Relaxed structures from a DFT study of gaseous Ga(allyl)2; name: bis(allyl)gallium

They can include metastable forms and fragments. An ion may have rearranged or come apart. Learned potentials proposed many of the starting structures.

The neutral form of Ga(allyl)2 (6 C, 1 Ga and 10 H atoms, doublet), relaxed in ωB97X-D3(BJ):
17
pbc="F F F"
Ga -0.941 0.419 -1.218
C -1.468 0.743 0.712
C -0.253 1.388 1.289
C 0.018 2.702 1.271
H -2.353 1.393 0.748
H -1.704 -0.223 1.183
H 0.508 0.71 1.698
H 0.955 3.097 1.674
H -0.702 3.428 0.873
C 0.307 -2.846 -0.849
C 0.81 -1.634 -0.569
C 0.855 -0.473 -1.505
H -0.061 -3.093 -1.852
H 0.266 -3.635 -0.094
H 1.161 -1.444 0.455
H 0.951 -0.778 -2.557
H 1.652 0.244 -1.258

The cation of Ga(allyl)2 (6 C, 1 Ga and 10 H atoms, charge +1, singlet), relaxed in ωB97X-D3(BJ):
17
pbc="F F F"
Ga -0.552 0.186 -0.796
C -1.856 0.75 0.494
C -0.725 1.196 1.401
C 0.184 2.11 1.014
H -2.475 1.576 0.117
H -2.487 -0.044 0.906
H -0.594 0.669 2.353
H 0.069 2.679 0.078
H 1.031 2.387 1.648
C 0.404 -2.308 -0.168
C 1.284 -1.384 -0.597
C 0.98 -0.456 -1.756
H 0.602 -2.935 0.705
H -0.52 -2.527 -0.726
H 2.207 -1.21 -0.03
H 0.695 -0.978 -2.68
H 1.755 0.29 -1.962

The anion of Ga(allyl)2 (6 C, 1 Ga and 10 H atoms, charge -1, singlet), relaxed in ωB97X-D3(BJ):
17
pbc="F F F"
Ga -1.002 0.433 -1.274
C -1.279 0.602 0.864
C -0.147 1.459 1.195
C -0.074 2.81 1.084
H -2.26 1.085 0.985
H -1.259 -0.388 1.342
H 0.789 0.937 1.448
H 0.865 3.347 1.255
H -0.956 3.408 0.822
C 0.143 -2.84 -1.005
C 0.675 -1.689 -0.519
C 0.966 -0.466 -1.258
H -0.017 -2.983 -2.081
H -0.14 -3.663 -0.34
H 0.789 -1.625 0.573
H 1.212 -0.627 -2.318
H 1.695 0.199 -0.774
